Relaxed point defects in Y3BiS6 (P21/m)

Each is one defect in a periodic cell, named by the atoms that it adds and removes. Nearby atoms may have rearranged, and its site needn't be the most stable one. Unless it was free, the lattice is the bulk crystal's, which may come from another functional.

Mo in place of one Bi atom (Bi5MoS36Y18, charge +1, atomic moments summing to 1.8 μB), relaxed in HSE06:
60
Lattice="-11.1569 0 0.0016 3.6921 0 -10.7334 0 -12.0394 0" pbc="T T T"
S 2.311 -8.939 -10.064
S 2.345 -4.879 -10.059
S 2.363 -0.91 -9.995
Y -0.408 -9.071 -9.84
S -3.153 -8.984 -9.81
S -3.102 -5.063 -9.781
Y -0.382 -5.091 -9.844
Y -0.377 -1.025 -9.763
S -3.135 -0.882 -9.515
Y -7.289 -10.906 -8.965
Y -7.326 -6.906 -8.983
Y -7.248 -2.922 -8.942
S -0.687 -7.128 -7.98
S -0.622 -3.103 -7.99
S -1.007 -11.123 -7.949
S -5.91 -8.9 -7.749
S -5.866 -4.929 -7.749
S -5.679 -0.749 -7.666
Bi -3.442 -7.483 -7.54
Bi -3.306 -3.327 -7.342
Mo -3.447 -11.577 -7.217
S -8.701 -10.946 -6.631
S -8.656 -6.859 -6.606
S -8.601 -2.86 -6.596
S -2.65 -9.51 -5.975
S -2.4 -1.068 -5.753
S -2.262 -5.044 -5.685
Y -0.155 -10.985 -5.364
Y -7.459 -8.907 -5.43
Y 0.011 -6.834 -5.364
Y -7.337 -4.88 -5.381
Y -0.071 -2.925 -5.327
Y -7.39 -0.869 -5.349
S -5.023 -11.218 -5.152
S -5.062 -7.098 -5.021
S -5.083 -3.081 -4.997
S 1.151 -8.942 -4.215
S 1.27 -4.87 -4.126
S 1.203 -0.897 -4.146
Bi -4.116 -9.271 -3.482
Bi -3.982 -5.244 -3.463
Bi -4.105 -1.273 -3.306
S -1.558 -6.936 -3.069
S -1.585 -10.955 -2.995
S -1.57 -2.913 -2.975
S -6.793 -9.159 -2.787
S -6.761 -5.007 -2.712
S -6.789 -1.033 -2.676
Y -0.158 -8.948 -1.817
Y -0.125 -4.926 -1.795
Y -0.149 -0.908 -1.782
S -4.328 -7.076 -0.957
Y -7.044 -7.038 -0.982
S -4.351 -11.083 -0.908
Y -7.061 -3.061 -0.858
S -4.359 -2.971 -0.892
Y -7.067 -11.069 -0.832
S -9.776 -10.941 -0.697
S -9.777 -6.947 -0.708
S -9.76 -2.914 -0.676

Mo in place of one Bi atom (Bi5MoS36Y18, atomic moments summing to 2.7 μB), relaxed in HSE06:
60
Lattice="-11.1569 0 0.0016 3.6921 0 -10.7334 0 -12.0394 0" pbc="T T T"
S 2.295 -4.976 -10.093
S 2.347 -0.945 -10.051
S 2.347 -9.029 -10.043
Y -0.333 -1.077 -9.871
Y -0.337 -9.012 -9.839
Y -0.426 -5.051 -9.837
S -3.149 -5.037 -9.781
S -3.072 -9.242 -9.567
S -3.06 -0.879 -9.598
Y -7.234 -11.015 -8.92
Y -7.36 -6.962 -8.936
Y -7.336 -2.984 -8.922
S -0.435 -11.083 -8.047
S -0.697 -7.05 -8.015
S -0.686 -3.042 -8.021
Mo -2.783 -11.102 -7.719
S -5.914 -8.926 -7.718
S -5.924 -4.987 -7.722
S -5.903 -1.012 -7.731
Bi -3.516 -7.277 -7.303
Bi -3.432 -2.945 -7.307
S -8.657 -10.986 -6.597
S -8.687 -6.977 -6.565
S -8.696 -2.972 -6.573
S -2.429 -9.291 -5.957
S -2.376 -0.853 -5.938
S -2.364 -5.012 -5.758
Y -7.415 -8.993 -5.379
Y -0.089 -6.974 -5.377
Y -7.399 -4.971 -5.372
Y -0.111 -2.97 -5.361
Y -7.409 -0.96 -5.392
Y -0.094 -11.009 -5.33
S -5.198 -11.072 -4.996
S -5.081 -7.078 -4.966
S -5.104 -3.003 -4.997
S 1.177 -8.985 -4.153
S 1.191 -4.975 -4.172
S 1.192 -0.973 -4.15
Bi -3.878 -5.111 -3.482
Bi -4.209 -1.008 -3.414
Bi -4.241 -9.236 -3.32
S -1.579 -11.004 -2.994
S -1.59 -6.959 -3.025
S -1.581 -2.994 -3.003
S -6.851 -9.051 -2.671
S -6.793 -5.053 -2.7
S -6.826 -1.046 -2.682
Y -0.175 -9.002 -1.797
Y -0.111 -4.976 -1.798
Y -0.166 -0.973 -1.8
S -4.363 -11.039 -0.977
S -4.362 -7.083 -0.941
Y -7.068 -6.987 -0.867
Y -7.062 -3.088 -0.877
S -4.357 -3.013 -0.948
Y -7.086 -11.073 -0.829
S -9.782 -11.002 -0.696
S -9.783 -7.017 -0.669
S -9.773 -2.959 -0.665

Mo in place of one Bi atom (Bi5MoS36Y18, charge -1, atomic moments summing to 1.8 μB), relaxed in HSE06:
60
Lattice="-11.1569 0 0.0016 3.6921 0 -10.7334 0 -12.0394 0" pbc="T T T"
S 2.29 -4.938 -10.053
S 2.244 -8.981 -10.042
S 2.311 -0.932 -10.005
S -3.139 -5.072 -9.856
Y -0.444 -5.068 -9.879
Y -0.517 -9.096 -9.826
S -3.199 -8.991 -9.842
Y -0.422 -1.027 -9.783
S -3.195 -0.991 -9.749
Y -7.334 -10.9 -8.939
Y -7.37 -6.958 -8.928
Y -7.34 -2.98 -8.937
S -0.647 -7.076 -7.997
S -0.669 -3.067 -7.987
S -1.103 -11.193 -7.925
S -5.96 -4.958 -7.754
S -5.977 -8.923 -7.721
S -5.846 -0.895 -7.746
Bi -3.299 -7.187 -7.36
Bi -3.359 -2.965 -7.386
Mo -3.477 -0.112 -7.414
S -8.729 -10.989 -6.597
S -8.741 -6.904 -6.569
S -8.661 -2.896 -6.56
S -2.218 -8.885 -5.666
S -2.269 -5.135 -5.684
S -2.225 -1.105 -5.583
Y -0.211 -11.012 -5.354
Y -7.487 -8.92 -5.431
Y -7.383 -4.931 -5.39
Y -7.388 -0.907 -5.361
Y -0.136 -6.971 -5.277
Y -0.097 -2.983 -5.305
S -4.835 -11.23 -5.229
S -5.087 -7.057 -5.035
S -5.066 -3.029 -5.019
S 1.158 -9.015 -4.138
S 1.226 -4.956 -4.106
S 1.189 -0.931 -4.127
Bi -3.931 -9.196 -3.596
Bi -3.931 -5.19 -3.506
Bi -4.084 -1.142 -3.379
S -1.605 -10.962 -2.947
S -1.575 -6.943 -2.863
S -1.558 -2.979 -2.93
S -6.762 -9.135 -2.84
S -6.762 -5.028 -2.762
S -6.781 -1.005 -2.724
Y -0.144 -8.967 -1.752
Y -0.103 -4.96 -1.752
Y -0.155 -0.955 -1.764
Y -7.032 -7.068 -0.986
S -4.36 -11.101 -0.896
Y -7.066 -10.988 -0.904
S -4.338 -7.089 -0.933
Y -7.05 -3.082 -0.913
S -4.359 -2.989 -0.903
S -9.795 -10.992 -0.662
S -9.777 -6.981 -0.646
S -9.768 -2.928 -0.639

Mo in place of one Bi atom (Bi5MoS36Y18, charge -2, atomic moments summing to 2.6 μB), relaxed in HSE06:
60
Lattice="-11.1569 0 0.0016 3.6921 0 -10.7334 0 -12.0394 0" pbc="T T T"
S 2.247 -9 -10.035
S 2.282 -4.94 -10.037
S -3.198 -0.971 -9.966
S 2.303 -0.946 -10.014
Y -0.454 -5.037 -9.867
Y -0.433 -1.016 -9.853
Y -0.499 -9.066 -9.826
S -3.181 -8.961 -9.835
S -3.14 -5.017 -9.841
Y -7.315 -10.93 -8.934
Y -7.379 -6.965 -8.912
Y -7.324 -2.98 -8.918
S -0.996 -11.18 -8.001
S -0.62 -7.06 -7.982
S -0.625 -3.019 -7.999
S -5.976 -4.98 -7.75
S -5.833 -0.89 -7.761
S -5.981 -8.935 -7.723
Mo -3.364 -0.127 -7.689
Bi -3.295 -2.888 -7.36
Bi -3.263 -7.207 -7.31
S -8.742 -11.012 -6.611
S -8.663 -2.922 -6.553
S -8.721 -6.958 -6.534
S -2.227 -8.921 -5.618
S -2.198 -5.217 -5.626
S -2.255 -1.099 -5.557
Y -0.24 -11.036 -5.369
Y -7.451 -8.989 -5.416
Y -7.375 -4.954 -5.388
Y -7.391 -0.922 -5.368
Y -0.131 -3 -5.29
Y -0.119 -7.016 -5.247
S -5.014 -11.107 -5.088
S -5.078 -7.056 -5.023
S -5.089 -3.005 -5.016
S 1.162 -9.077 -4.12
S 1.227 -4.971 -4.097
S 1.166 -0.952 -4.136
Bi -4.044 -9.198 -3.504
Bi -3.869 -5.199 -3.498
Bi -4.13 -1.088 -3.427
S -1.615 -10.991 -2.949
S -1.557 -3.03 -2.897
S -6.8 -9.021 -2.795
S -1.566 -6.957 -2.82
S -6.759 -5.035 -2.771
S -6.837 -0.987 -2.74
Y -0.17 -0.975 -1.768
Y -0.155 -8.996 -1.75
Y -0.083 -4.981 -1.725
Y -7.048 -3.07 -0.962
S -4.371 -11.03 -0.936
Y -7.088 -10.948 -0.93
Y -7.038 -6.999 -0.931
S -4.336 -7.049 -0.92
S -4.35 -3.001 -0.928
S -9.808 -11.007 -0.671
S -9.778 -7.017 -0.631
S -9.769 -2.938 -0.638

Mo in place of one Bi atom (Bi5MoS36Y18, charge -3, atomic moments summing to 1.6 μB), relaxed in HSE06:
60
Lattice="-11.1569 0 0.0016 3.6921 0 -10.7334 0 -12.0394 0" pbc="T T T"
S 2.284 -4.98 -10.063
S 2.228 -8.997 -10.022
S 2.29 -0.937 -10.033
Y -0.452 -5.021 -9.865
Y -0.523 -9.081 -9.826
S -3.199 -8.949 -9.816
S -3.147 -5.022 -9.847
S -3.209 -0.952 -9.82
Y -0.455 -1.003 -9.758
Y -7.376 -2.992 -8.951
Y -7.34 -10.928 -8.943
Y -7.365 -6.98 -8.919
S -0.602 -7.048 -7.975
S -0.59 -3.054 -7.979
S -1.083 -11.164 -7.915
S -5.9 -0.943 -7.868
S -5.993 -4.968 -7.787
S -5.995 -8.952 -7.704
Bi -3.198 -7.109 -7.368
Mo -3.494 -0.159 -7.421
Bi -3.369 -2.859 -7.328
S -8.717 -11.026 -6.588
S -8.746 -6.934 -6.555
S -8.634 -2.929 -6.548
S -2.262 -8.868 -5.677
S -2.188 -5.166 -5.616
S -2.178 -1.142 -5.595
S -4.832 -11.506 -5.354
Y -7.493 -8.949 -5.435
Y -7.353 -4.96 -5.388
Y -7.31 -0.942 -5.384
Y -0.224 -11.061 -5.341
Y -0.065 -3.024 -5.304
Y -0.149 -7.002 -5.224
S -5.149 -6.838 -5.073
S -5.045 -3.036 -4.973
S 1.127 -9.068 -4.128
S 1.266 -4.995 -4.084
S 1.225 -0.968 -4.134
Bi -4.317 -9.103 -3.88
Bi -3.952 -5.104 -3.491
Bi -3.945 -1.086 -3.428
S -1.584 -11.072 -2.939
S -1.514 -3.013 -2.91
S -6.928 -9.044 -2.797
S -1.53 -6.94 -2.807
S -6.777 -4.981 -2.736
S -6.748 -0.944 -2.73
Y -0.211 -9.011 -1.759
Y -0.107 -0.973 -1.769
Y -0.062 -5.001 -1.731
S -4.368 -11.064 -0.854
Y -7.052 -10.959 -0.902
Y -7.028 -7.005 -0.939
S -4.35 -7.048 -0.879
Y -7.017 -3.007 -0.915
S -4.336 -2.985 -0.871
S -9.789 -10.987 -0.656
S -9.774 -7.047 -0.63
S -9.743 -2.958 -0.63

Nb in place of one Bi atom (Bi5NbS36Y18, charge +2), loosely relaxed in r2SCAN:
60
Lattice="-11.1569 0 0.0016 3.6921 0 -10.7334 0 -12.0394 0" pbc="T T T"
S 2.31 -8.971 -10.076
S 2.333 -4.904 -10.057
S 2.345 -0.916 -10
Y -0.394 -9.047 -9.867
S -3.148 -8.983 -9.802
S -3.108 -5.073 -9.756
Y -0.363 -5.102 -9.795
Y -0.362 -1.01 -9.713
S -3.139 -0.857 -9.475
Y -7.292 -10.927 -8.98
Y -7.343 -6.952 -8.998
Y -7.309 -2.936 -8.952
S -0.934 -11.051 -7.967
S -0.662 -7.14 -7.986
S -0.651 -3.081 -7.976
S -5.888 -8.927 -7.779
S -5.858 -4.946 -7.757
S -5.687 -0.78 -7.656
Bi -3.483 -7.486 -7.497
Bi -3.457 -3.493 -7.464
Nb -3.402 -11.619 -7.157
S -8.696 -10.956 -6.652
S -8.628 -6.873 -6.605
S -8.608 -2.897 -6.593
S -2.606 -9.465 -5.92
S -2.405 -1.043 -5.796
S -2.267 -5.069 -5.724
Y -0.087 -10.932 -5.368
Y -7.414 -8.932 -5.43
Y 0.027 -6.871 -5.376
Y -7.41 -0.889 -5.352
Y -7.318 -4.896 -5.34
Y -0.054 -2.991 -5.327
S -5.114 -11.159 -5.11
S -5.078 -7.088 -5.014
S -5.105 -3.042 -4.971
S 1.196 -8.935 -4.188
S 1.163 -0.917 -4.163
S 1.281 -4.91 -4.112
Bi -4.1 -9.26 -3.455
Bi -3.894 -5.213 -3.495
S -1.572 -6.96 -3.076
Bi -4.283 -1.266 -3.082
S -1.598 -10.957 -3.021
S -1.605 -2.964 -2.981
S -6.816 -9.163 -2.769
S -6.773 -4.999 -2.676
S -6.904 -1.033 -2.64
Y -0.151 -8.965 -1.82
Y -0.126 -4.951 -1.792
Y -0.197 -0.931 -1.803
Y -7.051 -7.072 -1.007
S -4.32 -7.044 -0.951
S -4.366 -11.122 -0.923
Y -7.121 -3.087 -0.857
S -4.396 -2.938 -0.874
Y -7.106 -11.033 -0.801
S -9.796 -10.979 -0.715
S -9.77 -6.966 -0.705
S -9.787 -2.914 -0.666

Nb in place of one Bi atom (Bi5NbS36Y18, atomic moments summing to 1.7 μB), loosely relaxed in r2SCAN:
60
Lattice="-11.1569 0 0.0016 3.6921 0 -10.7334 0 -12.0394 0" pbc="T T T"
S 2.315 -8.992 -10.065
S 2.329 -4.934 -10.053
S 2.343 -0.952 -10.014
Y -0.396 -9.044 -9.853
Y -0.388 -5.041 -9.85
S -3.145 -8.963 -9.808
S -3.116 -5.025 -9.788
Y -0.377 -0.989 -9.779
S -3.129 -0.902 -9.624
Y -7.284 -10.971 -8.953
Y -7.331 -6.96 -8.97
Y -7.261 -2.947 -8.935
S -0.864 -11.052 -7.983
S -0.664 -7.078 -8
S -0.609 -3.058 -7.992
S -5.897 -8.954 -7.758
S -5.88 -4.975 -7.761
S -5.757 -0.856 -7.705
Bi -3.407 -7.312 -7.476
Nb -3.405 -11.434 -7.262
Bi -3.314 -3.214 -7.294
S -8.695 -11.003 -6.629
S -8.677 -6.947 -6.604
S -8.624 -2.926 -6.591
S -2.515 -9.301 -5.896
S -2.297 -5.073 -5.697
S -2.346 -1.079 -5.739
Y -0.161 -11.04 -5.376
Y -7.435 -8.973 -5.423
Y -0.042 -6.953 -5.354
Y -7.362 -4.95 -5.394
Y -7.376 -0.925 -5.359
Y -0.082 -2.978 -5.321
S -5.04 -11.14 -5.12
S -5.117 -7.038 -5.02
S -5.114 -3.043 -4.997
S 1.162 -9.022 -4.191
S 1.236 -4.972 -4.13
S 1.202 -0.955 -4.134
Bi -4.067 -9.133 -3.506
Bi -4.065 -5.108 -3.408
Bi -4.061 -1.093 -3.364
S -1.606 -11.023 -2.988
S -1.582 -7.018 -3.035
S -1.575 -2.979 -2.951
S -6.8 -9.085 -2.772
S -6.803 -4.96 -2.718
S -6.793 -0.986 -2.69
Y -0.153 -9.01 -1.812
Y -0.139 -4.995 -1.785
Y -0.139 -0.968 -1.772
Y -7.055 -7.001 -0.957
S -4.328 -7.03 -0.971
S -4.339 -11.052 -0.93
Y -7.063 -11.02 -0.854
S -4.34 -2.971 -0.9
Y -7.052 -2.981 -0.837
S -9.769 -10.992 -0.694
S -9.78 -7.01 -0.701
S -9.761 -2.974 -0.682

Nb in place of one Bi atom (Bi5NbS36Y18, charge -2, atomic moments summing to 1.6 μB), loosely relaxed in r2SCAN:
60
Lattice="-11.1569 0 0.0016 3.6921 0 -10.7334 0 -12.0394 0" pbc="T T T"
S 2.231 -8.994 -10.051
S 2.276 -4.963 -10.061
S 2.281 -0.959 -10.04
S -3.197 -9.011 -9.853
S -3.149 -5.08 -9.859
Y -0.453 -5.05 -9.863
Y -0.504 -9.097 -9.828
S -3.206 -0.978 -9.838
Y -0.444 -1.013 -9.782
Y -7.37 -10.937 -8.949
Y -7.377 -6.981 -8.933
Y -7.359 -2.986 -8.938
S -0.968 -11.129 -7.958
S -0.618 -7.066 -8.002
S -0.636 -3.043 -7.995
S -5.978 -8.964 -7.753
S -5.972 -4.992 -7.774
S -5.928 -0.909 -7.808
Nb -3.466 -12.016 -7.391
Bi -3.395 -2.809 -7.356
Bi -3.278 -7.082 -7.331
S -8.746 -11.012 -6.605
S -8.736 -6.947 -6.566
S -8.662 -2.924 -6.558
S -2.233 -8.913 -5.673
S -2.224 -5.173 -5.636
S -2.16 -1.074 -5.522
Y -0.216 -11.024 -5.355
Y -7.469 -8.968 -5.442
Y -7.377 -4.956 -5.401
Y -7.365 -0.923 -5.381
Y -0.131 -7.004 -5.27
Y -0.105 -2.99 -5.304
S -4.892 -11.203 -5.21
S -5.113 -7.042 -5.041
S -5.071 -3.01 -5.015
S 1.173 -9.041 -4.114
S 1.234 -4.979 -4.097
S 1.205 -0.95 -4.113
Bi -3.944 -9.15 -3.579
Bi -3.945 -5.149 -3.48
Bi -4.045 -1.084 -3.368
S -1.606 -10.983 -2.917
S -1.562 -3.02 -2.896
S -6.776 -9.113 -2.839
S -1.562 -6.971 -2.828
S -6.78 -5.021 -2.767
S -6.785 -1.005 -2.742
Y -0.145 -0.972 -1.767
Y -0.14 -8.991 -1.746
Y -0.085 -4.991 -1.74
Y -7.042 -7.056 -0.975
S -4.363 -11.083 -0.926
Y -7.078 -10.999 -0.927
S -4.345 -7.077 -0.939
Y -7.058 -3.056 -0.914
S -4.358 -2.997 -0.909
S -9.797 -11.009 -0.66
S -9.768 -7.012 -0.64
S -9.771 -2.952 -0.64

Nb in place of one Bi atom (Bi5NbS36Y18, charge -1, atomic moments summing to 2.4 μB), relaxed in r2SCAN:
60
Lattice="-11.1569 0 0.0016 3.6921 0 -10.7334 0 -12.0394 0" pbc="T T T"
S 2.271 -8.963 -10.061
S 2.302 -4.936 -10.062
S 2.313 -0.922 -10.034
Y -0.416 -5.051 -9.862
Y -0.457 -9.083 -9.832
S -3.17 -8.999 -9.819
S -3.132 -5.038 -9.816
S -3.163 -0.997 -9.784
Y -0.407 -1.008 -9.791
Y -7.33 -10.918 -8.954
Y -7.329 -2.95 -8.951
Y -7.348 -6.946 -8.944
S -0.932 -11.109 -7.973
S -0.641 -7.067 -8.019
S -0.622 -3.062 -7.995
S -5.928 -8.928 -7.751
S -5.913 -4.943 -7.769
S -5.878 -0.898 -7.787
Nb -3.459 -11.941 -7.428
Bi -3.348 -7.251 -7.376
Bi -3.336 -3.104 -7.293
S -8.712 -10.972 -6.619
S -8.713 -6.918 -6.59
S -8.65 -2.899 -6.577
S -2.23 -8.911 -5.669
S -2.303 -5.093 -5.686
S -2.232 -1.133 -5.626
Y -0.183 -10.992 -5.383
Y -7.446 -8.933 -5.427
Y -7.374 -4.93 -5.399
Y -7.364 -0.9 -5.384
Y -0.123 -6.971 -5.321
Y -0.07 -2.966 -5.307
S -4.901 -11.178 -5.189
S -5.125 -7.053 -5.036
S -5.11 -3.026 -5.011
S 1.174 -8.994 -4.151
S 1.237 -4.965 -4.118
S 1.206 -0.913 -4.133
Bi -3.952 -9.211 -3.555
Bi -4.013 -5.209 -3.415
Bi -4.053 -1.144 -3.368
S -1.601 -10.967 -2.971
S -1.564 -6.925 -2.894
S -1.55 -2.968 -2.92
S -6.786 -9.106 -2.805
S -6.792 -5.027 -2.75
S -6.785 -0.998 -2.732
Y -0.136 -8.96 -1.776
Y -0.094 -4.946 -1.764
Y -0.137 -0.945 -1.776
Y -7.049 -7.05 -0.954
S -4.339 -7.049 -0.956
S -4.343 -11.072 -0.931
Y -7.062 -11.005 -0.907
Y -7.048 -3.043 -0.905
S -4.34 -2.997 -0.922
S -9.782 -10.973 -0.678
S -9.77 -6.976 -0.663
S -9.755 -2.923 -0.659

Nb in place of one Bi atom (Bi5NbS36Y18, charge +1, atomic moments summing to 0.9 μB), loosely relaxed in r2SCAN:
60
Lattice="-11.1569 0 0.0016 3.6921 0 -10.7334 0 -12.0394 0" pbc="T T T"
S 2.338 -9.011 -10.029
S 2.37 -5.016 -10.039
S 2.335 -1.021 -10.026
Y -0.379 -9.06 -9.812
S -3.094 -5.02 -9.776
Y -0.367 -5.021 -9.838
Y -0.383 -0.985 -9.808
S -3.152 -9.145 -9.638
S -3.156 -0.888 -9.629
Y -7.309 -11.036 -8.972
Y -7.252 -7.024 -8.968
Y -7.255 -3.011 -8.967
S -0.947 -11.043 -7.987
S -0.628 -7.04 -7.978
S -0.628 -3.009 -7.978
S -5.852 -5.015 -7.765
S -5.729 -9.203 -7.703
S -5.73 -0.826 -7.694
Nb -3.588 -11.049 -7.438
Bi -3.336 -7.04 -7.34
Bi -3.34 -3.018 -7.34
S -8.739 -11.03 -6.655
S -8.592 -7.043 -6.608
S -8.593 -2.981 -6.608
S -2.52 -9.191 -5.876
S -2.518 -0.848 -5.878
S -2.313 -5.02 -5.714
Y -0.201 -11.038 -5.384
Y -7.411 -9.073 -5.377
Y -7.33 -5.012 -5.387
Y -7.418 -0.948 -5.375
Y -0.005 -6.999 -5.339
Y -0.008 -3.042 -5.339
S -5.11 -11.037 -5.128
S -5.112 -7.01 -5.002
S -5.111 -3.033 -5.001
S 1.171 -9.066 -4.172
S 1.167 -0.973 -4.172
S 1.271 -5.018 -4.137
Bi -4.075 -9.048 -3.437
Bi -4.069 -5.026 -3.396
Bi -4.073 -1.001 -3.44
S -1.625 -11.036 -2.993
S -1.58 -7.036 -3.038
S -1.581 -2.999 -3.04
S -6.8 -9.055 -2.721
S -6.799 -5.025 -2.686
S -6.802 -0.987 -2.719
Y -0.159 -9.035 -1.799
Y -0.137 -5.02 -1.799
Y -0.163 -1 -1.798
Y -7.072 -11.039 -0.86
S -4.335 -11.043 -0.926
S -4.331 -7.065 -0.914
Y -7.044 -7.039 -0.868
Y -7.049 -3.007 -0.877
S -4.336 -2.979 -0.914
S -9.787 -11.039 -0.713
S -9.758 -7.036 -0.705
S -9.761 -3 -0.706

Nb in place of one Bi atom (Bi5NbS36Y18, charge +2), relaxed in HSE06:
60
Lattice="-11.1569 0 0.0016 3.6921 0 -10.7334 0 -12.0394 0" pbc="T T T"
S 2.319 -8.958 -10.076
S 2.332 -4.895 -10.055
S 2.346 -0.914 -10
Y -0.392 -9.047 -9.868
S -3.143 -8.969 -9.814
S -3.1 -5.064 -9.753
Y -0.362 -5.107 -9.79
Y -0.372 -0.992 -9.7
S -3.142 -0.849 -9.466
Y -7.297 -10.922 -8.985
Y -7.341 -6.934 -9
Y -7.303 -2.929 -8.952
S -0.96 -11.044 -7.963
S -0.669 -7.142 -7.984
S -0.655 -3.083 -7.975
S -5.904 -8.914 -7.779
S -5.859 -4.935 -7.744
S -5.684 -0.766 -7.649
Bi -3.469 -7.537 -7.507
Bi -3.432 -3.537 -7.476
Nb -3.404 -11.642 -7.141
S -8.693 -10.95 -6.648
S -8.618 -6.869 -6.601
S -8.597 -2.892 -6.589
S -2.63 -9.494 -5.93
S -2.419 -1.043 -5.802
S -2.266 -5.08 -5.724
Y -0.088 -10.928 -5.37
Y -7.416 -8.93 -5.43
Y 0.038 -6.864 -5.375
Y -7.41 -0.88 -5.354
Y -7.318 -4.89 -5.339
Y -0.042 -2.99 -5.322
S -5.118 -11.157 -5.129
S -5.074 -7.103 -5.005
S -5.101 -3.055 -4.955
S 1.195 -8.931 -4.198
S 1.161 -0.912 -4.175
S 1.284 -4.907 -4.114
Bi -4.131 -9.291 -3.462
Bi -3.906 -5.246 -3.509
S -1.557 -6.949 -3.086
Bi -4.303 -1.318 -3.068
S -1.584 -10.947 -3.033
S -1.584 -2.957 -2.988
S -6.81 -9.165 -2.764
S -6.764 -4.993 -2.676
S -6.903 -1.037 -2.638
Y -0.153 -8.962 -1.827
Y -0.127 -4.946 -1.79
Y -0.196 -0.918 -1.809
Y -7.047 -7.059 -1.015
S -4.373 -11.113 -0.915
S -4.324 -7.043 -0.941
Y -7.126 -3.085 -0.854
S -4.404 -2.922 -0.864
Y -7.1 -11.039 -0.794
S -9.795 -10.968 -0.715
S -9.77 -6.964 -0.708
S -9.79 -2.906 -0.67

Nb in place of one Bi atom (Bi5NbS36Y18, charge +1, atomic moments summing to 0.9 μB), relaxed in HSE06:
60
Lattice="-11.1569 0 0.0016 3.6921 0 -10.7334 0 -12.0394 0" pbc="T T T"
S 2.338 -9.012 -10.027
S 2.38 -5.016 -10.034
S 2.337 -1.02 -10.025
Y -0.396 -9.064 -9.812
S -3.089 -5.019 -9.78
Y -0.37 -5.021 -9.848
Y -0.397 -0.981 -9.81
S -3.156 -9.15 -9.631
S -3.157 -0.886 -9.622
Y -7.305 -11.035 -8.966
Y -7.243 -7.027 -8.959
Y -7.245 -3.008 -8.958
S -0.991 -11.043 -7.976
S -0.644 -7.038 -7.976
S -0.643 -3.009 -7.976
S -5.862 -5.015 -7.751
S -5.724 -9.207 -7.689
S -5.723 -0.821 -7.681
Nb -3.594 -11.046 -7.442
Bi -3.309 -7.031 -7.342
Bi -3.31 -3.017 -7.342
S -8.733 -11.03 -6.644
S -8.596 -7.044 -6.6
S -8.596 -2.979 -6.6
S -2.544 -9.195 -5.899
S -2.541 -0.843 -5.9
S -2.33 -5.019 -5.723
Y -0.197 -11.04 -5.378
Y -7.407 -9.073 -5.386
Y -7.336 -5.011 -5.393
Y -7.413 -0.947 -5.383
Y -0.012 -7.009 -5.331
Y -0.014 -3.034 -5.331
S -5.073 -11.039 -5.137
S -5.095 -7.01 -4.998
S -5.093 -3.036 -4.996
S 1.179 -9.071 -4.177
S 1.176 -0.97 -4.178
S 1.264 -5.02 -4.146
Bi -4.085 -9.042 -3.447
Bi -4.101 -5.031 -3.4
Bi -4.083 -1.014 -3.449
S -1.616 -11.037 -3.006
S -1.57 -7.034 -3.041
S -1.572 -3 -3.044
S -6.775 -9.06 -2.729
S -6.786 -5.024 -2.687
S -6.776 -0.983 -2.727
Y -0.161 -9.038 -1.802
Y -0.141 -5.019 -1.8
Y -0.164 -0.998 -1.803
Y -7.069 -11.039 -0.856
S -4.343 -11.041 -0.925
S -4.337 -7.071 -0.911
Y -7.042 -7.045 -0.859
Y -7.047 -3 -0.868
S -4.342 -2.973 -0.912
S -9.79 -11.039 -0.707
S -9.764 -7.035 -0.702
S -9.766 -2.999 -0.703

Nb in place of one Bi atom (Bi5NbS36Y18, atomic moments summing to 1.7 μB), relaxed in HSE06:
60
Lattice="-11.1569 0 0.0016 3.6921 0 -10.7334 0 -12.0394 0" pbc="T T T"
S 2.315 -8.981 -10.061
S 2.336 -4.926 -10.049
S 2.346 -0.954 -10.014
Y -0.405 -9.054 -9.85
Y -0.394 -5.043 -9.862
S -3.147 -8.973 -9.792
S -3.11 -5.029 -9.791
Y -0.393 -0.993 -9.79
S -3.136 -0.911 -9.631
Y -7.322 -6.952 -8.963
Y -7.286 -10.963 -8.95
Y -7.252 -2.945 -8.927
S -0.897 -11.066 -7.981
S -0.68 -7.077 -8
S -0.623 -3.064 -7.993
S -5.897 -8.953 -7.739
S -5.89 -4.97 -7.744
S -5.752 -0.839 -7.696
Bi -3.383 -7.332 -7.484
Nb -3.422 -11.442 -7.276
Bi -3.279 -3.209 -7.291
S -8.69 -10.989 -6.616
S -8.681 -6.938 -6.599
S -8.63 -2.916 -6.586
S -2.532 -9.305 -5.902
S -2.31 -5.069 -5.701
S -2.358 -1.096 -5.741
Y -0.156 -11.041 -5.374
Y -7.438 -8.961 -5.417
Y -7.369 -4.939 -5.398
Y -7.374 -0.917 -5.368
Y -0.054 -6.95 -5.348
Y -0.089 -2.972 -5.315
S -5.014 -11.145 -5.122
S -5.096 -7.047 -5.017
S -5.093 -3.051 -4.993
S 1.161 -9.014 -4.198
S 1.233 -4.966 -4.139
S 1.207 -0.953 -4.146
Bi -4.084 -9.141 -3.502
Bi -4.086 -5.128 -3.414
Bi -4.065 -1.121 -3.384
S -1.594 -11.013 -3.003
S -1.574 -6.999 -3.035
S -1.563 -2.971 -2.957
S -6.783 -9.086 -2.768
S -6.786 -4.973 -2.721
S -6.77 -0.995 -2.702
Y -0.16 -8.998 -1.815
Y -0.142 -4.984 -1.788
Y -0.142 -0.962 -1.781
S -4.335 -7.038 -0.965
S -4.343 -11.052 -0.927
Y -7.056 -11.031 -0.853
Y -7.049 -7.008 -0.944
S -4.344 -2.976 -0.907
Y -7.046 -2.986 -0.834
S -9.774 -10.986 -0.693
S -9.78 -6.997 -0.699
S -9.764 -2.969 -0.676
